Crystal record: Mg2GaSi (Amm2)

The starting structure is a guess, made by putting other elements into another crystal's structure, and relaxing or resizing it with learned potentials.

r2SCAN: meta-GGA DFT (our DFT code), gave the structure
HSE06: hybrid DFT (our DFT code), relaxed for itself
PBEsol: plane-wave DFT (our DFT code), relaxed for itself
SevenNet-l3i5: machine-learned potential, relaxed for itself

Computing times, on virtual CPUs of a shared AMD EPYC server
Method | k-points | One run
r2SCAN (our DFT code) | 10×10×10 | 62 s on 1 CPU
r2SCAN (VASP) | 10×10×10 | not given
PBEsol (our DFT code) | 10×10×10 | 43 s on 1 CPU
r2SCAN+SOC (our DFT code) | 10×10×10 | 2.1 min on 1 CPU
TM (VASP) | 10×10×10 | not given
HSE06 (our DFT code) | 8×8×8 | 79 s on 4 CPUs
SevenNet-l3i5 | n/a | under 1 s on 1 CPU
One run is the wall time to compute the 4-atom cell from scratch, at fixed geometry with those k-points, plus any analysis of its bands, orbitals and charges, which differs between methods.

HSE06 tends to make a metal's bands too wide and its moments too large, so a GGA is often nearer to measurement. The density of states is a broadened average over interpolated bands, and can be 20% or more from the value at the Fermi level itself.

The crystal is orthorhombic (Amm2). Its primitive cell in POSCAR format:
Mg2GaSi
1.0
3.9154 0 0
0 2.0542 4.7676
0 -2.0542 4.7676
Mg Si Ga
2 1 1
Direct
0 0.0017 0.0017
0.5 0.725 0.725
0.5 0.4418 0.4418
0 0.2847 0.2847

At 0 K, r2SCAN finds no imaginary vibration at the zone centre.

Formation energy (eV/atom): r2SCAN gives −0.124, HSE06 gives −0.105, PBEsol gives −0.123, SevenNet-l3i5 gives −0.047
Volume per atom (Å³): r2SCAN gives 19.17, HSE06 gives 19.36, PBEsol gives 19.05, SevenNet-l3i5 gives 19.61
Bulk modulus (GPa): HSE06 gives 61, PBEsol gives 60, SevenNet-l3i5 gives 58
Density of states at E_F (states/eV per atom): r2SCAN gives 0.16, HSE06 gives 0.15, PBEsol gives 0.23
Shear modulus (GPa): HSE06 gives 34, PBEsol gives 29, SevenNet-l3i5 gives 18
Debye temperature from elasticity (K): HSE06 gives 404, PBEsol gives 376, SevenNet-l3i5 gives 297
Highest phonon at Γ (cm⁻¹): r2SCAN gives 347, HSE06 gives 344, PBEsol gives 338, SevenNet-l3i5 gives 288

It has no band gap in r2SCAN, and the states at the Fermi level are mainly Ga p and Si p. It has none in HSE06 either.